Relaxed surfaces of PtGe (Pnma)

Miller indices refer to the conventional cell with roughly a = 5.8 Å, b = 3.7 Å, c = 6.1 Å. A slab's termination, or an adsorbate's site, needn't be the most stable one. Unless it was free, the lattice is the bulk crystal's, which may come from another functional.

A (211) slab (20 Ge and 20 Pt atoms), relaxed in PBEsol:
40
Lattice="7.1223 0 0 3.2557 8.5441 0 0 0 23.9628" pbc="T T F"
Ge 6.106 7.067 7.266
Ge 2.553 3.469 7.608
Ge 9.549 6.632 7.609
Pt 5.852 0.61 7.848
Pt 7.505 5.038 7.768
Pt 4.518 5.237 7.909
Pt 2.988 0.916 7.982
Ge 5.977 3.066 7.976
Ge 0.824 0.78 9.069
Pt 3.991 2.954 9.703
Ge 4.471 0.317 9.863
Pt 8.208 3.164 9.874
Pt 5.661 7.263 9.859
Ge 7.839 5.899 9.985
Pt 9.857 7.462 10.153
Ge 4.187 5.337 10.421
Ge 6.096 3.145 11.175
Pt 0.517 1.035 11.81
Ge 2.55 2.672 11.802
Pt 2.156 5.326 11.941
Pt 6.288 5.567 12.022
Pt 4.672 1.314 12.153
Ge 5.895 8.221 12.16
Ge 9.471 7.747 12.787
Ge 4.257 5.556 13.542
Pt 5.71 3.43 13.81
Ge 7.728 4.993 13.978
Ge 7.841 2.031 14.1
Pt 2.783 3.629 14.104
Pt 7.359 7.728 14.089
Pt 4.453 7.938 14.26
Ge 4.365 1.568 14.894
Pt 2.201 1.432 15.98
Ge 9.59 7.826 15.986
Pt 6.459 1.739 16.115
Pt 3.927 5.655 16.054
Pt 8.062 5.854 16.195
Ge 6.018 4.26 16.354
Ge 5.892 7.423 16.355
Ge 2.339 3.825 16.697

A (011) slab (16 Ge and 16 Pt atoms), relaxed in PBEsol:
32
Lattice="5.7337 0 0 0 7.1223 0 0 0 25.8678" pbc="T T F"
Ge 1.813 0.759 7.153
Ge 1.054 4.32 7.153
Pt 0.02 2.205 8.197
Pt 2.847 5.766 8.197
Pt 2.808 2.884 8.383
Pt 0.059 6.445 8.383
Ge 3.913 0.769 9.121
Ge 4.687 4.33 9.121
Ge 1.125 2.561 10.339
Ge 1.742 6.122 10.339
Pt 5.712 0.489 11.227
Pt 2.889 4.05 11.227
Pt 2.875 1.082 11.488
Pt 5.726 4.643 11.488
Ge 4.657 2.551 12.398
Ge 3.944 6.112 12.398
Ge 1.077 0.704 13.47
Ge 1.79 4.266 13.47
Pt 2.859 2.174 14.379
Pt 0.008 5.735 14.379
Pt 0.022 2.766 14.641
Pt 2.845 6.328 14.641
Ge 4.609 0.695 15.528
Ge 3.992 4.256 15.528
Ge 1.821 2.487 16.747
Ge 1.046 6.048 16.747
Pt 2.926 0.371 17.485
Pt 5.675 3.933 17.485
Pt 5.713 1.05 17.671
Pt 2.887 4.612 17.671
Ge 3.921 2.497 18.715
Ge 4.68 6.058 18.715

A (101) slab (12 Ge and 12 Pt atoms), relaxed in PBEsol:
24
Lattice="3.7107 0 0 0 8.3566 0 0 0 25.9335" pbc="T T F"
Ge 2.783 7.803 7.225
Ge 2.783 2.889 7.719
Pt 0.928 1.142 8.015
Pt 2.783 5.366 8.138
Pt 0.928 3.582 9.597
Ge 0.928 6.092 9.62
Pt 2.783 7.835 9.743
Ge 0.928 1.154 10.476
Ge 2.783 3.36 11.278
Ge 2.783 6.734 12.032
Pt 2.783 0.891 12.21
Pt 0.928 5.028 12.16
Pt 0.928 7.466 13.724
Pt 2.783 3.329 13.774
Ge 0.928 1.623 13.901
Ge 0.928 4.997 14.656
Ge 2.783 7.203 15.458
Pt 0.928 0.522 16.19
Ge 2.783 2.265 16.314
Pt 2.783 4.774 16.336
Pt 0.928 2.99 17.796
Pt 2.783 7.215 17.919
Ge 0.928 5.468 18.215
Ge 0.928 0.553 18.708

A (001) slab (24 Ge and 24 Pt atoms), relaxed in PBEsol:
48
Lattice="5.7337 0 0 0 7.4214 0 0 0 31.3784" pbc="T T F"
Ge 4.023 4.641 6.867
Ge 4.609 0.931 6.98
Pt 0.031 3.098 7.928
Pt 0.031 6.186 7.932
Pt 3.001 2.446 8.243
Pt 3 6.835 8.237
Ge 1.815 4.641 8.567
Ge 1.064 0.93 8.888
Ge 4.642 2.828 10.12
Ge 4.637 6.438 10.122
Pt 2.907 0.925 10.751
Pt 2.851 4.63 10.815
Pt 0.018 0.925 11.398
Pt 5.711 4.632 11.506
Ge 1.763 6.503 12.041
Ge 1.762 2.764 12.053
Ge 3.935 0.925 13.128
Ge 3.933 4.629 13.197
Pt 5.725 2.76 13.807
Pt 5.723 6.505 13.788
Pt 2.857 2.765 14.501
Pt 2.853 6.499 14.487
Ge 1.063 0.915 15.133
Ge 1.06 4.639 15.11
Ge 4.663 2.769 16.217
Ge 4.66 6.493 16.194
Pt 2.871 0.91 16.841
Pt 2.867 4.643 16.826
Pt 0 0.903 17.539
Pt 5.733 4.648 17.52
Ge 1.791 2.78 18.13
Ge 1.789 6.483 18.199
Ge 3.961 0.905 19.286
Ge 3.962 4.644 19.275
Pt 0.013 2.777 19.822
Pt 5.705 6.484 19.929
Pt 2.872 2.778 20.512
Pt 2.817 6.483 20.577
Ge 1.087 0.97 21.205
Ge 1.082 4.58 21.207
Ge 4.659 6.478 22.44
Ge 3.909 2.768 22.76
Pt 2.723 0.573 23.09
Pt 2.723 4.962 23.085
Pt 5.692 1.223 23.395
Pt 5.693 4.311 23.399
Ge 1.114 6.477 24.347
Ge 1.701 2.767 24.46

A (210) slab (20 Ge and 20 Pt atoms), relaxed in PBEsol:
40
Lattice="6.0792 0 0 0 9.3783 0 0 0 25.0219" pbc="T T F"
Ge 0.867 0.182 7.216
Ge 2.173 4.871 7.216
Pt 1.886 2.42 7.66
Pt 1.154 7.109 7.66
Ge 3.857 1.372 8.597
Pt 4.05 3.931 8.618
Ge 5.262 6.061 8.597
Pt 5.069 8.62 8.618
Ge 0.374 3.387 9.256
Ge 2.666 8.076 9.256
Pt 1.224 0.703 9.803
Pt 1.816 5.392 9.803
Pt 4.943 2.187 10.857
Pt 4.176 6.876 10.857
Ge 3.594 4.312 11.113
Ge 5.524 9.001 11.113
Ge 2.576 1.578 11.617
Ge 0.464 6.267 11.617
Pt 1.175 3.654 11.934
Pt 1.864 8.344 11.934
Pt 4.215 0.466 13.088
Pt 4.904 5.155 13.088
Ge 5.616 2.542 13.405
Ge 3.503 7.231 13.405
Ge 2.485 4.497 13.909
Ge 0.555 9.186 13.909
Pt 1.904 1.933 14.164
Pt 1.136 6.622 14.164
Pt 4.264 3.418 15.219
Pt 4.855 8.107 15.219
Ge 3.413 0.733 15.766
Ge 5.706 5.422 15.766
Pt 1.01 0.189 16.404
Ge 0.817 2.748 16.425
Pt 2.029 4.879 16.404
Ge 2.223 7.437 16.425
Pt 4.926 1.7 17.362
Pt 4.193 6.389 17.362
Ge 3.906 3.938 17.806
Ge 5.213 8.628 17.806

A (111) slab (16 Ge and 16 Pt atoms), relaxed in PBEsol:
32
Lattice="6.8297 0 0 2.0161 6.8309 0 0 0 24.9852" pbc="T T F"
Pt 7.734 4.496 7.713
Ge 5.313 5.001 7.793
Ge 5.069 1.455 8.15
Ge 0.885 2.185 8.152
Pt 3.443 3.326 8.34
Pt 2.58 0.512 8.54
Ge 2.661 5.797 8.723
Pt 6.938 6.241 9.666
Pt 5.949 3.413 9.874
Ge 3.442 3.714 10.722
Pt 1.481 2.103 10.924
Ge 2.986 0.124 11.031
Ge 5.814 1.262 11.132
Pt 2.536 6.104 11.286
Ge 7.452 4.486 11.529
Pt 4.955 4.808 12.365
Pt 3.891 2.023 12.621
Ge 1.394 2.345 13.457
Pt 6.31 0.727 13.699
Ge 3.032 5.569 13.853
Ge 5.86 6.707 13.954
Pt 7.365 4.728 14.062
Ge 5.404 3.117 14.263
Pt 2.897 3.418 15.111
Pt 1.907 0.59 15.32
Ge 6.185 1.034 16.262
Pt 6.266 6.318 16.445
Pt 5.402 3.505 16.645
Ge 7.961 4.646 16.833
Ge 3.777 5.375 16.835
Ge 3.532 1.83 17.192
Pt 1.112 2.335 17.273

A (212) slab (24 Ge and 24 Pt atoms), relaxed in PBEsol:
48
Lattice="8.3566 0 0 3.934 8.5133 0 0 0 25.612" pbc="T T F"
Ge 8.951 2.191 7.512
Pt 7.025 0.601 7.663
Ge 5.096 1.909 7.819
Pt 2.815 1.483 8.237
Ge 6.147 7.527 8.507
Pt 8.625 7.769 8.616
Pt 7.105 3.245 8.888
Ge 8.823 5.217 8.953
Ge 11.093 7.22 9.176
Ge 5.446 5.066 9.456
Pt 0.546 0.675 9.609
Pt 2.99 4.863 9.849
Ge 2.22 2.426 10.446
Pt 4.722 2.501 10.368
Pt 7.244 6.472 10.793
Ge 4.982 0.029 10.897
Ge 7.2 2.043 11.053
Pt 8.907 4.11 11.255
Ge 5.545 8.124 11.56
Pt 11.347 8.072 11.674
Ge 10.668 5.625 12.209
Pt 4.793 5.717 12.15
Pt 3.316 1.212 12.528
Ge 5.045 3.281 12.706
Ge 7.246 5.232 12.906
Pt 8.974 7.301 13.084
Ge 1.623 2.888 13.403
Pt 7.497 2.796 13.462
Pt 0.943 0.441 13.938
Ge 6.745 0.389 14.052
Pt 3.384 4.403 14.357
Ge 5.09 6.471 14.559
Ge 7.309 8.484 14.715
Pt 5.047 2.041 14.819
Pt 7.568 6.013 15.244
Ge 10.071 6.087 15.167
Pt 9.301 3.65 15.763
Pt 11.745 7.839 16.003
Ge 6.844 3.447 16.156
Ge 1.198 1.294 16.436
Ge 3.467 3.296 16.659
Pt 5.186 5.268 16.724
Pt 3.665 0.744 16.996
Ge 6.144 0.987 17.105
Pt 9.476 7.03 17.375
Ge 7.194 6.604 17.793
Pt 5.265 7.912 17.949
Ge 3.34 6.323 18.1

A (311) slab (28 Ge and 28 Pt atoms), relaxed in PBEsol:
56
Lattice="7.1223 0 0 1.3224 11.0978 0 0 0 26.0257" pbc="T T F"
Ge 4.186 8.893 7.305
Pt 2.949 0.223 7.763
Ge 7.695 8.361 7.835
Pt 5.599 7.004 8.227
Pt 2.684 7.166 8.307
Ge 7.743 5.488 8.368
Ge 0.804 0.708 8.661
Ge 4.064 5.111 8.804
Pt 3.821 2.68 8.905
Ge 4.819 0.409 9.173
Pt 0.988 3.112 9.16
Pt 3.662 9.531 9.803
Pt 7.954 10.002 9.786
Ge 5.878 8.484 10.148
Ge 5.932 3.26 10.189
Pt 2.064 5.393 10.521
Pt 6.258 5.701 10.685
Ge 2.185 7.862 10.737
Ge 2.577 2.834 11.047
Pt 0.573 1.206 11.293
Pt 4.751 1.509 11.539
Ge 4.044 11.052 11.669
Ge 4.14 5.905 11.928
Pt 7.257 8.119 12.169
Pt 4.341 8.393 12.313
Ge 7.539 10.611 12.364
Ge 7.74 5.518 12.657
Pt 5.692 3.912 12.88
Pt 2.752 4.224 13.146
Ge 0.705 2.617 13.369
Ge 2.228 8.622 13.662
Pt 5.426 10.841 13.712
Pt 1.188 0.016 13.857
Ge 4.304 2.231 14.097
Ge 5.723 8.181 14.357
Pt 3.694 6.626 14.487
Pt 7.872 6.929 14.733
Ge 5.868 5.301 14.979
Ge 6.259 0.273 15.289
Pt 2.187 2.434 15.341
Pt 6.381 2.743 15.505
Ge 2.513 4.875 15.837
Ge 3.889 10.749 15.878
Pt 1.813 9.231 16.24
Pt 6.105 9.702 16.223
Pt 7.456 5.023 16.866
Ge 3.625 7.726 16.853
Pt 4.624 5.455 17.121
Ge 4.381 3.025 17.221
Ge 7.641 7.428 17.364
Pt 5.761 0.97 17.719
Ge 0.701 2.647 17.658
Pt 2.846 1.132 17.798
Ge 2.072 10.872 18.191
Pt 5.495 7.913 18.262
Ge 5.581 10.34 18.721
